Relaxed structures from a DFT study of a neutral O atom on N's site in H-covered GaN(0001)-2×2 with N adatoms

They can include metastable forms and reference structures, such as a clean host or a free molecule. Learned potentials proposed many of the starting structures, and made any amorphous part.

A slab (B3F9Ga60H15N62O), relaxed in r2SCAN+rVV10 with the first 45 atoms held:
150
Lattice="11.0051 0 0 -5.5026 9.5307 0 0 0 27.5" pbc="T T F"
F 0.544 0.077 6
F 2.546 1.078 6
F 7.915 2.021 6
F 6.047 3.254 6
F 8.049 4.255 6
F 2.412 5.198 6
F 0.545 6.431 6
F 2.546 7.432 6
F -3.091 8.375 6
B 1.834 0 6.457
B 7.337 3.177 6.457
B 1.834 6.354 6.457
H 7.337 0 6.987
H -0.917 1.588 6.987
H 4.586 1.588 6.987
H 1.834 3.177 6.987
H -0.917 4.765 6.987
H 4.585 4.765 6.987
H -3.668 6.354 6.987
H -0.917 7.942 6.987
H 4.585 7.942 6.987
N 1.834 0 7.997
N 7.337 0 7.997
N -0.917 1.588 7.997
N 4.586 1.588 7.997
N 1.834 3.177 7.997
N 7.337 3.177 7.997
N -0.917 4.765 7.997
N 4.585 4.765 7.997
N -3.668 6.354 7.997
N 1.834 6.354 7.997
N -0.917 7.942 7.997
N 4.585 7.942 7.997
Ga 3.668 0 8.635
Ga 9.171 0 8.635
Ga 0.917 1.588 8.635
Ga 6.42 1.588 8.635
Ga -1.834 3.177 8.635
Ga 3.668 3.177 8.635
Ga 0.917 4.765 8.635
Ga 6.42 4.765 8.635
Ga -1.834 6.354 8.635
Ga 3.668 6.354 8.635
Ga -4.585 7.942 8.635
Ga 0.917 7.942 8.635
N 3.675 0 10.577
N 9.171 0 10.569
N 0.915 1.596 10.583
N 6.416 1.58 10.576
N -1.826 3.178 10.577
N 3.667 3.177 10.57
N 0.914 4.759 10.578
N 6.414 4.771 10.582
N -1.833 6.353 10.569
N 3.674 6.354 10.578
N 0.915 7.946 10.583
N 6.415 7.939 10.576
Ga 7.338 0.001 11.231
Ga 4.585 1.587 11.226
Ga 10.087 1.589 11.23
Ga 1.834 3.181 11.235
Ga 7.338 3.172 11.209
Ga -0.914 4.764 11.229
Ga 4.58 4.767 11.233
Ga 1.835 6.349 11.218
Ga -3.668 6.358 11.225
Ga -0.918 7.945 11.23
Ga 4.585 7.941 11.226
Ga -3.666 9.529 11.215
N 7.343 0.004 13.175
N 4.583 1.59 13.166
N 10.083 1.585 13.173
N 1.839 3.188 13.182
N 7.34 3.166 13.157
N -0.915 4.766 13.172
N 4.573 4.764 13.179
N 1.837 6.343 13.173
N -3.664 6.365 13.166
N -0.922 7.943 13.173
N 4.583 7.943 13.166
N -3.664 9.527 13.166
Ga 3.673 0.008 13.825
Ga 0.92 1.589 13.791
Ga 6.41 1.587 13.82
Ga -1.834 3.18 13.813
Ga 3.672 3.164 13.833
Ga 0.908 4.767 13.84
Ga 6.424 4.764 13.771
Ga -1.832 6.35 13.818
Ga 3.67 6.366 13.828
Ga 0.92 7.938 13.791
Ga 6.41 7.947 13.82
Ga 3.675 9.522 13.83
N 0.924 1.597 15.718
N 6.426 4.765 15.689
N 0.924 7.933 15.718
N 3.681 0.013 15.78
N 6.398 1.58 15.773
N -1.834 3.184 15.765
N 3.679 3.152 15.796
N 0.891 4.766 15.821
N -1.833 6.346 15.768
N 3.678 6.378 15.793
N 6.398 7.951 15.774
N 3.682 9.517 15.783
Ga 4.616 4.766 16.345
Ga 1.83 0.017 16.379
Ga -0.897 1.591 16.379
Ga 1.834 3.156 16.393
Ga 7.32 3.186 16.365
Ga 7.32 6.345 16.364
Ga 1.834 6.376 16.395
Ga -0.897 7.94 16.379
Ga 1.83 9.514 16.378
Ga 4.595 1.571 16.512
Ga -0.967 4.765 16.473
Ga 4.595 7.958 16.514
N 1.823 0.051 18.283
N -0.864 1.598 18.285
N 7.303 3.201 18.268
N 4.642 4.766 18.252
N 7.303 6.332 18.266
N -0.864 7.936 18.285
N 1.823 9.483 18.281
N 1.836 3.175 18.36
N 1.836 6.358 18.362
N 4.598 1.572 18.714
N -1.004 4.765 18.658
N 4.598 7.96 18.713
Ga 0.905 4.766 18.821
Ga 0.916 1.577 19.048
Ga 3.661 3.288 18.978
Ga 6.441 4.767 19.001
Ga 3.66 6.242 18.984
Ga -1.94 6.512 19.05
Ga 0.916 7.957 19.048
Ga 9.094 0.146 19.064
Ga 6.585 1.577 19.059
Ga 9.065 3.019 19.053
Ga -4.42 7.955 19.06
Ga -1.911 9.385 19.068
N 8.249 1.586 20.268
N -2.757 7.943 20.268
O 3.115 4.766 20.367
H 0.914 1.565 20.618
H 6.414 4.768 20.575
H 0.914 7.972 20.617
H 8.251 1.594 21.283
H 3.378 4.767 21.294
H -2.754 7.936 21.284

A slab (B3F9Ga60H15N62O, net moment 1 μB), relaxed in r2SCAN+rVV10 with the first 45 atoms held:
150
Lattice="11.0051 0 0 -5.5026 9.5307 0 0 0 27.5" pbc="T T F"
F 0.544 0.077 6
F 2.546 1.078 6
F 7.915 2.021 6
F 6.047 3.254 6
F 8.049 4.255 6
F 2.412 5.198 6
F 0.545 6.431 6
F 2.546 7.432 6
F -3.091 8.375 6
B 1.834 0 6.457
B 7.337 3.177 6.457
B 1.834 6.354 6.457
H 7.337 0 6.987
H -0.917 1.588 6.987
H 4.586 1.588 6.987
H 1.834 3.177 6.987
H -0.917 4.765 6.987
H 4.585 4.765 6.987
H -3.668 6.354 6.987
H -0.917 7.942 6.987
H 4.585 7.942 6.987
N 1.834 0 7.997
N 7.337 0 7.997
N -0.917 1.588 7.997
N 4.586 1.588 7.997
N 1.834 3.177 7.997
N 7.337 3.177 7.997
N -0.917 4.765 7.997
N 4.585 4.765 7.997
N -3.668 6.354 7.997
N 1.834 6.354 7.997
N -0.917 7.942 7.997
N 4.585 7.942 7.997
Ga 3.668 0 8.635
Ga 9.171 0 8.635
Ga 0.917 1.588 8.635
Ga 6.42 1.588 8.635
Ga -1.834 3.177 8.635
Ga 3.668 3.177 8.635
Ga 0.917 4.765 8.635
Ga 6.42 4.765 8.635
Ga -1.834 6.354 8.635
Ga 3.668 6.354 8.635
Ga -4.585 7.942 8.635
Ga 0.917 7.942 8.635
N 3.675 0 10.576
N 9.172 0 10.568
N 0.913 1.594 10.583
N 6.417 1.582 10.576
N -1.826 3.177 10.576
N 3.668 3.177 10.568
N 0.914 4.761 10.576
N 6.417 4.772 10.583
N -1.835 6.353 10.568
N 3.674 6.355 10.576
N 0.914 7.947 10.583
N 6.416 7.935 10.576
Ga 7.339 0.002 11.229
Ga 4.586 1.587 11.225
Ga 10.084 1.59 11.234
Ga 1.833 3.181 11.229
Ga 7.34 3.174 11.213
Ga -0.916 4.764 11.227
Ga 4.582 4.768 11.229
Ga 1.836 6.35 11.218
Ga -3.667 6.358 11.234
Ga -0.92 7.942 11.229
Ga 4.586 7.941 11.227
Ga -3.667 9.526 11.213
N 7.345 0.006 13.17
N 4.585 1.589 13.164
N 10.077 1.587 13.178
N 1.838 3.186 13.169
N 7.344 3.17 13.16
N -0.918 4.766 13.164
N 4.576 4.767 13.169
N 1.839 6.345 13.169
N -3.662 6.362 13.178
N -0.927 7.939 13.17
N 4.585 7.943 13.164
N -3.666 9.521 13.161
Ga 3.669 0.005 13.816
Ga 0.921 1.586 13.784
Ga 6.415 1.59 13.816
Ga -1.831 3.189 13.828
Ga 3.671 3.172 13.819
Ga 0.905 4.765 13.828
Ga 6.419 4.761 13.783
Ga -1.826 6.343 13.834
Ga 3.675 6.365 13.828
Ga 0.916 7.943 13.784
Ga 6.407 7.945 13.829
Ga 3.674 9.518 13.833
N 0.926 1.587 15.701
N 6.417 4.757 15.7
N 0.913 7.949 15.702
N 3.676 0.013 15.768
N 6.405 1.589 15.767
N -1.825 3.199 15.783
N 3.675 3.165 15.768
N 0.892 4.762 15.782
N -1.819 6.334 15.786
N 3.683 6.374 15.782
N 6.396 7.946 15.783
N 3.678 9.507 15.786
Ga 1.829 0.016 16.384
Ga -0.894 1.588 16.361
Ga 4.585 1.59 16.441
Ga 1.827 3.16 16.379
Ga 7.326 3.189 16.382
Ga 4.603 4.763 16.379
Ga 7.325 6.333 16.361
Ga 1.823 6.373 16.362
Ga -0.9 7.947 16.384
Ga 1.822 9.517 16.382
Ga -0.917 4.765 16.523
Ga 4.586 7.942 16.523
N 1.818 0.029 18.293
N -0.862 1.587 18.256
N 1.816 3.144 18.287
N 7.319 3.206 18.291
N 4.622 4.765 18.287
N 7.309 6.305 18.255
N 1.807 6.4 18.257
N -0.882 7.944 18.293
N 1.815 9.5 18.291
O 4.584 1.598 18.486
N -0.916 4.764 18.703
N 4.585 7.941 18.703
Ga 9.111 0.143 19.041
Ga 0.919 1.587 19.022
Ga 9.112 3.032 19.042
Ga 1.072 4.784 19.041
Ga 6.419 4.763 19.021
Ga 3.574 6.229 19.041
Ga -1.929 6.476 19.042
Ga -4.432 7.92 19.042
Ga 0.916 7.943 19.023
Ga 6.64 1.588 19.11
Ga 3.559 3.366 19.098
Ga -1.945 9.338 19.117
N 8.335 1.588 20.273
N 2.715 4.827 20.27
N -2.794 7.868 20.275
H 0.876 1.591 20.593
H 6.438 4.8 20.592
H 0.941 7.902 20.594
H 8.341 1.587 21.289
H 2.714 4.83 21.286
H -2.797 7.86 21.291

A slab (B3F9Ga60H15N62O, net moment 1 μB), relaxed in r2SCAN+rVV10 with the first 45 atoms held:
150
Lattice="11.0051 0 0 -5.5026 9.5307 0 0 0 27.5" pbc="T T F"
F 0.544 0.077 6
F 2.546 1.078 6
F 7.915 2.021 6
F 6.047 3.254 6
F 8.049 4.255 6
F 2.412 5.198 6
F 0.545 6.431 6
F 2.546 7.432 6
F -3.091 8.375 6
B 1.834 0 6.457
B 7.337 3.177 6.457
B 1.834 6.354 6.457
H 7.337 0 6.987
H -0.917 1.588 6.987
H 4.586 1.588 6.987
H 1.834 3.177 6.987
H -0.917 4.765 6.987
H 4.585 4.765 6.987
H -3.668 6.354 6.987
H -0.917 7.942 6.987
H 4.585 7.942 6.987
N 1.834 0 7.997
N 7.337 0 7.997
N -0.917 1.588 7.997
N 4.586 1.588 7.997
N 1.834 3.177 7.997
N 7.337 3.177 7.997
N -0.917 4.765 7.997
N 4.585 4.765 7.997
N -3.668 6.354 7.997
N 1.834 6.354 7.997
N -0.917 7.942 7.997
N 4.585 7.942 7.997
Ga 3.668 0 8.635
Ga 9.171 0 8.635
Ga 0.917 1.588 8.635
Ga 6.42 1.588 8.635
Ga -1.834 3.177 8.635
Ga 3.668 3.177 8.635
Ga 0.917 4.765 8.635
Ga 6.42 4.765 8.635
Ga -1.834 6.354 8.635
Ga 3.668 6.354 8.635
Ga -4.585 7.942 8.635
Ga 0.917 7.942 8.635
N 3.675 0 10.576
N 9.171 0 10.569
N 0.914 1.591 10.583
N 6.416 1.581 10.577
N -1.824 3.177 10.576
N 3.667 3.175 10.569
N 0.914 4.76 10.577
N 6.418 4.773 10.583
N -1.834 6.355 10.568
N 3.673 6.357 10.576
N 0.911 7.947 10.583
N 6.418 7.937 10.576
Ga 7.338 -0.001 11.231
Ga 4.585 1.585 11.227
Ga 10.087 1.588 11.234
Ga 1.831 3.178 11.231
Ga 7.342 3.172 11.206
Ga -0.916 4.767 11.225
Ga 4.58 4.769 11.223
Ga -3.665 6.361 11.234
Ga 1.834 6.351 11.217
Ga -0.923 7.945 11.235
Ga 4.589 7.942 11.225
Ga -3.664 9.526 11.219
N 7.343 -0.001 13.172
N 4.583 1.587 13.166
N 10.083 1.583 13.177
N 1.833 3.18 13.172
N 7.348 3.168 13.152
N -0.918 4.771 13.162
N 4.571 4.769 13.161
N 1.833 6.347 13.168
N -3.659 6.367 13.177
N -0.932 7.945 13.177
N 4.589 7.945 13.162
N -3.657 9.52 13.168
Ga 3.671 0.008 13.847
Ga 0.924 1.575 13.796
Ga 6.416 1.589 13.806
Ga -1.823 3.187 13.817
Ga 3.67 3.172 13.811
Ga 0.904 4.764 13.825
Ga 6.42 4.762 13.759
Ga -1.823 6.348 13.841
Ga 3.669 6.37 13.817
Ga 0.905 7.94 13.796
Ga 6.41 7.95 13.836
Ga 3.673 9.517 13.83
N 0.93 1.562 15.716
N 6.415 4.756 15.669
N 0.889 7.94 15.716
N 3.686 0.03 15.811
N 6.415 1.59 15.753
N -1.808 3.194 15.768
N 3.672 3.173 15.755
N 0.893 4.757 15.779
N -1.816 6.34 15.794
N 3.671 6.385 15.768
N 6.399 7.951 15.791
N 3.673 9.505 15.782
Ga 7.34 3.197 16.341
Ga 4.603 4.778 16.341
Ga 7.321 6.327 16.342
Ga 1.844 0.004 16.449
Ga -0.893 1.579 16.366
Ga 4.605 1.622 16.448
Ga 1.823 3.148 16.361
Ga 1.814 6.369 16.366
Ga -0.917 7.953 16.449
Ga 1.815 9.507 16.361
Ga -0.915 4.762 16.516
Ga 4.582 7.941 16.515
N 7.354 3.225 18.24
N 4.618 4.805 18.239
N 7.292 6.276 18.224
N -0.868 1.561 18.264
N 1.821 3.106 18.268
N 1.786 6.383 18.265
N 1.779 9.484 18.268
O 4.728 1.835 18.444
N -0.926 7.912 18.367
N -3.69 9.507 18.367
N -0.908 4.73 18.701
N 4.55 7.932 18.701
Ga 9.076 0.13 19.032
Ga 0.92 1.556 19.04
Ga 6.64 1.613 18.99
Ga 9.116 3.019 19.028
Ga 3.579 3.38 18.989
Ga 1.077 4.748 19.032
Ga 6.407 4.744 18.98
Ga 3.559 6.227 19.028
Ga 0.888 7.928 19.04
Ga -1.964 6.406 19.052
Ga -4.476 7.856 19.052
Ga -2.017 9.214 19.392
N 8.259 1.591 20.24
N 2.751 4.771 20.24
N -2.914 7.66 20.341
H 0.844 1.644 20.608
H 6.384 4.704 20.553
H 1.002 7.906 20.608
H 8.237 1.59 21.256
H 2.762 4.751 21.256
H -2.944 7.608 21.353

A slab (B3F9Ga60H15N62O), relaxed in r2SCAN+rVV10 with the first 45 atoms held:
150
Lattice="11.0051 0 0 -5.5026 9.5307 0 0 0 27.5" pbc="T T F"
F 0.544 0.077 6
F 2.546 1.078 6
F 7.915 2.021 6
F 6.047 3.254 6
F 8.049 4.255 6
F 2.412 5.198 6
F 0.545 6.431 6
F 2.546 7.432 6
F -3.091 8.375 6
B 1.834 0 6.457
B 7.337 3.177 6.457
B 1.834 6.354 6.457
H 7.337 0 6.987
H -0.917 1.588 6.987
H 4.586 1.588 6.987
H 1.834 3.177 6.987
H -0.917 4.765 6.987
H 4.585 4.765 6.987
H -3.668 6.354 6.987
H -0.917 7.942 6.987
H 4.585 7.942 6.987
N 1.834 0 7.997
N 7.337 0 7.997
N -0.917 1.588 7.997
N 4.586 1.588 7.997
N 1.834 3.177 7.997
N 7.337 3.177 7.997
N -0.917 4.765 7.997
N 4.585 4.765 7.997
N -3.668 6.354 7.997
N 1.834 6.354 7.997
N -0.917 7.942 7.997
N 4.585 7.942 7.997
Ga 3.668 0 8.635
Ga 9.171 0 8.635
Ga 0.917 1.588 8.635
Ga 6.42 1.588 8.635
Ga -1.834 3.177 8.635
Ga 3.668 3.177 8.635
Ga 0.917 4.765 8.635
Ga 6.42 4.765 8.635
Ga -1.834 6.354 8.635
Ga 3.668 6.354 8.635
Ga -4.585 7.942 8.635
Ga 0.917 7.942 8.635
N 3.675 0 10.577
N 9.171 0 10.569
N 0.914 1.594 10.584
N 6.416 1.582 10.576
N -1.828 3.177 10.577
N 3.668 3.177 10.57
N 0.914 4.759 10.578
N 6.416 4.771 10.583
N -1.834 6.353 10.568
N 3.675 6.355 10.577
N 0.914 7.948 10.583
N 6.416 7.936 10.577
Ga 7.338 0.003 11.231
Ga 4.587 1.586 11.225
Ga 10.084 1.589 11.231
Ga 1.835 3.18 11.232
Ga 7.338 3.173 11.214
Ga -0.917 4.764 11.225
Ga 4.583 4.767 11.23
Ga -3.667 6.357 11.231
Ga 1.837 6.352 11.214
Ga -0.92 7.943 11.231
Ga 4.587 7.942 11.227
Ga -3.666 9.526 11.214
N 7.343 0.008 13.174
N 4.586 1.588 13.165
N 10.077 1.586 13.175
N 1.84 3.185 13.182
N 7.342 3.168 13.164
N -0.919 4.766 13.165
N 4.577 4.765 13.174
N 1.839 6.347 13.166
N -3.662 6.362 13.174
N -0.927 7.941 13.173
N 4.585 7.943 13.166
N -3.664 9.521 13.166
Ga 3.673 0.008 13.826
Ga 0.915 1.581 13.777
Ga 6.411 1.59 13.827
Ga -1.832 3.186 13.827
Ga 3.682 3.167 13.822
Ga 0.903 4.774 13.817
Ga 6.423 4.764 13.783
Ga -1.829 6.345 13.832
Ga 3.673 6.365 13.827
Ga 0.917 7.943 13.783
Ga 6.409 7.942 13.828
Ga 3.673 9.519 13.833
N 0.916 1.587 15.71
N 6.421 4.765 15.702
N 0.917 7.943 15.702
N 3.679 0.018 15.782
N 6.394 1.589 15.782
N -1.824 3.195 15.782
N 3.684 3.156 15.789
N 0.892 4.769 15.786
N -1.82 6.332 15.785
N 3.68 6.375 15.784
N 6.397 7.943 15.783
N 3.68 9.511 15.786
Ga 1.829 3.168 16.274
Ga 1.829 0.007 16.372
Ga -0.908 1.588 16.372
Ga 7.326 3.192 16.378
Ga 4.609 4.771 16.37
Ga 7.329 6.338 16.374
Ga 1.827 6.377 16.37
Ga -0.898 7.941 16.377
Ga 1.823 9.516 16.374
Ga 4.588 1.579 16.528
Ga -0.925 4.762 16.529
Ga 4.587 7.945 16.533
O 1.818 3.148 18.201
N 1.817 0.051 18.283
N -0.865 1.599 18.283
N 7.318 3.213 18.283
N 4.619 4.76 18.279
N 7.32 6.321 18.28
N 1.812 6.38 18.279
N -0.876 7.944 18.283
N 1.813 9.5 18.28
N 4.563 1.59 18.71
N -0.904 4.747 18.709
N 4.586 7.942 18.718
Ga 0.898 1.555 19.001
Ga 6.427 4.769 19.015
Ga 3.588 6.215 19.038
Ga 0.916 7.95 19.015
Ga 9.086 0.135 19.066
Ga 6.584 1.591 19.063
Ga 9.083 3.033 19.076
Ga 3.643 3.305 19.08
Ga 1.041 4.807 19.081
Ga -1.914 6.497 19.062
Ga -4.426 7.936 19.067
Ga -1.915 9.383 19.077
N 2.69 4.659 20.211
N 8.26 1.585 20.27
N -2.758 7.947 20.27
H 1.048 1.814 20.533
H 6.401 4.765 20.588
H 0.926 7.926 20.588
H 2.652 4.594 21.224
H 8.259 1.584 21.286
H -2.759 7.945 21.287

A slab (B3F9Ga60H15N62O), relaxed in r2SCAN+rVV10 with the first 45 atoms held:
150
Lattice="11.0051 0 0 -5.5026 9.5307 0 0 0 27.5" pbc="T T F"
F 0.544 0.077 6
F 2.546 1.078 6
F 7.915 2.021 6
F 6.047 3.254 6
F 8.049 4.255 6
F 2.412 5.198 6
F 0.545 6.431 6
F 2.546 7.432 6
F -3.091 8.375 6
B 1.834 0 6.457
B 7.337 3.177 6.457
B 1.834 6.354 6.457
H 7.337 0 6.987
H -0.917 1.588 6.987
H 4.586 1.588 6.987
H 1.834 3.177 6.987
H -0.917 4.765 6.987
H 4.585 4.765 6.987
H -3.668 6.354 6.987
H -0.917 7.942 6.987
H 4.585 7.942 6.987
N 1.834 0 7.997
N 7.337 0 7.997
N -0.917 1.588 7.997
N 4.586 1.588 7.997
N 1.834 3.177 7.997
N 7.337 3.177 7.997
N -0.917 4.765 7.997
N 4.585 4.765 7.997
N -3.668 6.354 7.997
N 1.834 6.354 7.997
N -0.917 7.942 7.997
N 4.585 7.942 7.997
Ga 3.668 0 8.635
Ga 9.171 0 8.635
Ga 0.917 1.588 8.635
Ga 6.42 1.588 8.635
Ga -1.834 3.177 8.635
Ga 3.668 3.177 8.635
Ga 0.917 4.765 8.635
Ga 6.42 4.765 8.635
Ga -1.834 6.354 8.635
Ga 3.668 6.354 8.635
Ga -4.585 7.942 8.635
Ga 0.917 7.942 8.635
N 3.676 0.001 10.578
N 9.17 0 10.568
N 0.913 1.593 10.584
N 6.416 1.582 10.578
N -1.828 3.177 10.576
N 3.668 3.177 10.574
N 0.913 4.76 10.577
N 6.417 4.771 10.584
N -1.834 6.354 10.568
N 3.675 6.355 10.577
N 0.913 7.948 10.582
N 6.417 7.936 10.576
Ga 7.338 0.003 11.234
Ga 4.589 1.584 11.225
Ga 10.082 1.589 11.232
Ga 1.829 3.18 11.226
Ga 7.34 3.172 11.216
Ga -0.919 4.764 11.227
Ga 4.585 4.771 11.226
Ga -3.666 6.359 11.232
Ga 1.835 6.352 11.214
Ga -0.92 7.943 11.234
Ga 4.587 7.943 11.227
Ga -3.666 9.525 11.216
N 7.341 0.01 13.176
N 4.583 1.593 13.177
N 10.078 1.586 13.174
N 1.837 3.185 13.183
N 7.344 3.165 13.166
N -0.918 4.766 13.164
N 4.578 4.767 13.182
N 1.838 6.347 13.163
N -3.661 6.362 13.174
N -0.928 7.944 13.176
N 4.586 7.943 13.164
N -3.661 9.519 13.166
Ga 3.67 0.007 13.836
Ga 0.914 1.576 13.78
Ga 6.413 1.59 13.836
Ga -1.827 3.186 13.834
Ga 3.671 3.173 13.757
Ga 0.901 4.775 13.827
Ga 6.432 4.762 13.78
Ga -1.827 6.344 13.835
Ga 3.668 6.372 13.826
Ga 0.917 7.942 13.788
Ga 6.409 7.941 13.834
Ga 3.674 9.519 13.835
N 0.929 1.579 15.696
N 6.421 4.75 15.696
N 0.918 7.94 15.703
N 3.68 0.034 15.79
N 6.385 1.594 15.789
N -1.818 3.194 15.785
O 3.679 3.158 15.763
N 0.902 4.764 15.777
N -1.818 6.329 15.784
N 3.678 6.365 15.777
N 6.396 7.936 15.785
N 3.682 9.504 15.784
Ga 1.826 0.004 16.394
Ga -0.901 1.581 16.382
Ga 1.757 3.156 16.388
Ga 7.338 3.186 16.393
Ga 4.643 4.821 16.39
Ga 7.336 6.337 16.382
Ga 1.824 6.372 16.388
Ga -0.896 7.935 16.387
Ga 1.83 9.509 16.386
Ga 4.627 1.518 16.616
Ga -0.921 4.763 16.553
Ga 4.589 7.944 16.553
N 1.818 0.023 18.291
N -0.864 1.58 18.28
N 1.835 3.133 18.261
N 7.327 3.203 18.291
N 4.625 4.743 18.264
N 7.32 6.305 18.279
N 1.819 6.382 18.284
N -0.873 7.935 18.286
N 1.82 9.49 18.284
N 4.592 1.579 18.718
N -0.906 4.754 18.717
N 4.59 7.928 18.717
Ga 0.927 1.58 19.018
Ga 6.425 4.753 19.019
Ga 0.922 7.937 19.024
Ga 9.1 0.13 19.064
Ga 6.603 1.58 19.085
Ga 9.104 3.026 19.071
Ga 3.595 3.305 19.07
Ga 1.088 4.758 19.062
Ga 3.59 6.202 19.065
Ga -1.91 6.481 19.065
Ga -4.421 7.925 19.068
Ga -1.918 9.367 19.088
N 8.274 1.577 20.276
N 2.764 4.742 20.262
N -2.753 7.919 20.276
H 0.941 1.621 20.588
H 6.388 4.761 20.588
H 0.926 7.932 20.596
H 8.278 1.575 21.292
H 2.765 4.741 21.278
H -2.753 7.914 21.292

A slab (B3F9Ga60H15N62O), relaxed in r2SCAN+rVV10 with the first 45 atoms held:
150
Lattice="11.0051 0 0 -5.5026 9.5307 0 0 0 27.5" pbc="T T F"
F 0.544 0.077 6
F 2.546 1.078 6
F 7.915 2.021 6
F 6.047 3.254 6
F 8.049 4.255 6
F 2.412 5.198 6
F 0.545 6.431 6
F 2.546 7.432 6
F -3.091 8.375 6
B 1.834 0 6.457
B 7.337 3.177 6.457
B 1.834 6.354 6.457
H 7.337 0 6.987
H -0.917 1.588 6.987
H 4.586 1.588 6.987
H 1.834 3.177 6.987
H -0.917 4.765 6.987
H 4.585 4.765 6.987
H -3.668 6.354 6.987
H -0.917 7.942 6.987
H 4.585 7.942 6.987
N 1.834 0 7.997
N 7.337 0 7.997
N -0.917 1.588 7.997
N 4.586 1.588 7.997
N 1.834 3.177 7.997
N 7.337 3.177 7.997
N -0.917 4.765 7.997
N 4.585 4.765 7.997
N -3.668 6.354 7.997
N 1.834 6.354 7.997
N -0.917 7.942 7.997
N 4.585 7.942 7.997
Ga 3.668 0 8.635
Ga 9.171 0 8.635
Ga 0.917 1.588 8.635
Ga 6.42 1.588 8.635
Ga -1.834 3.177 8.635
Ga 3.668 3.177 8.635
Ga 0.917 4.765 8.635
Ga 6.42 4.765 8.635
Ga -1.834 6.354 8.635
Ga 3.668 6.354 8.635
Ga -4.585 7.942 8.635
Ga 0.917 7.942 8.635
N 3.675 0 10.578
N 9.171 0.001 10.57
N 0.914 1.594 10.59
N 6.416 1.582 10.575
N -1.827 3.176 10.578
N 3.668 3.177 10.57
N 0.915 4.759 10.578
N 6.416 4.771 10.582
N -1.834 6.353 10.567
N 3.675 6.354 10.575
N 0.914 7.948 10.582
N 6.417 7.937 10.578
Ga 7.336 0.003 11.232
Ga 4.588 1.587 11.226
Ga 10.08 1.589 11.23
Ga 1.837 3.184 11.23
Ga 7.337 3.173 11.215
Ga -0.917 4.766 11.226
Ga 4.583 4.768 11.232
Ga -3.667 6.356 11.232
Ga 1.837 6.352 11.216
Ga -0.92 7.942 11.232
Ga 4.586 7.94 11.226
Ga -3.664 9.524 11.213
N 7.344 0.009 13.173
N 4.588 1.589 13.163
N 10.08 1.587 13.191
N 1.839 3.183 13.19
N 7.343 3.168 13.164
N -0.919 4.768 13.163
N 4.574 4.764 13.173
N 1.839 6.344 13.164
N -3.662 6.363 13.173
N -0.928 7.941 13.173
N 4.584 7.941 13.163
N -3.664 9.524 13.181
Ga 0.918 1.587 13.717
Ga 3.683 0.011 13.828
Ga 6.411 1.59 13.833
Ga -1.834 3.197 13.828
Ga 3.685 3.165 13.833
Ga 0.9 4.776 13.828
Ga 6.421 4.764 13.783
Ga -1.829 6.345 13.838
Ga 3.672 6.362 13.834
Ga 0.918 7.941 13.783
Ga 6.403 7.935 13.828
Ga 3.67 9.51 13.833
O 0.919 1.588 15.691
N 6.42 4.765 15.698
N 0.918 7.942 15.698
N 3.677 0.031 15.778
N 6.395 1.589 15.784
N 3.678 3.145 15.782
N -1.812 3.2 15.779
N 0.885 4.757 15.779
N -1.821 6.332 15.787
N 3.68 6.374 15.784
N 6.387 7.951 15.779
N 3.692 9.506 15.781
Ga 10.029 1.589 16.401
Ga 1.864 3.229 16.401
Ga 7.323 3.195 16.383
Ga 4.608 4.769 16.383
Ga 7.329 6.333 16.383
Ga 1.826 6.375 16.384
Ga -0.894 7.939 16.383
Ga -3.638 9.479 16.402
Ga 1.82 9.513 16.383
Ga 4.594 1.588 16.563
Ga -0.92 4.771 16.564
Ga 4.582 7.935 16.564
N 1.81 0.044 18.273
N -0.868 1.59 18.274
N 1.81 3.136 18.272
N 7.322 3.214 18.281
N 4.625 4.762 18.281
N 7.314 6.324 18.28
N 1.812 6.386 18.281
N -0.878 7.948 18.281
N 1.819 9.496 18.28
N 4.588 1.589 18.721
N -0.918 4.767 18.719
N 4.585 7.941 18.719
Ga 0.918 1.59 19.018
Ga 6.42 4.767 19.018
Ga 0.918 7.944 19.018
Ga 9.091 0.136 19.071
Ga 6.59 1.589 19.066
Ga 9.09 3.041 19.074
Ga 3.592 3.315 19.071
Ga 1.075 4.768 19.072
Ga 3.583 6.207 19.069
Ga -1.919 6.501 19.065
Ga -4.427 7.941 19.072
Ga -1.912 9.393 19.075
N 8.27 1.589 20.266
N 2.742 4.75 20.266
N -2.76 7.957 20.266
H 0.919 1.59 20.586
H 6.421 4.766 20.59
H 0.918 7.945 20.59
H 8.276 1.589 21.281
H 2.74 4.746 21.281
H -2.762 7.962 21.282
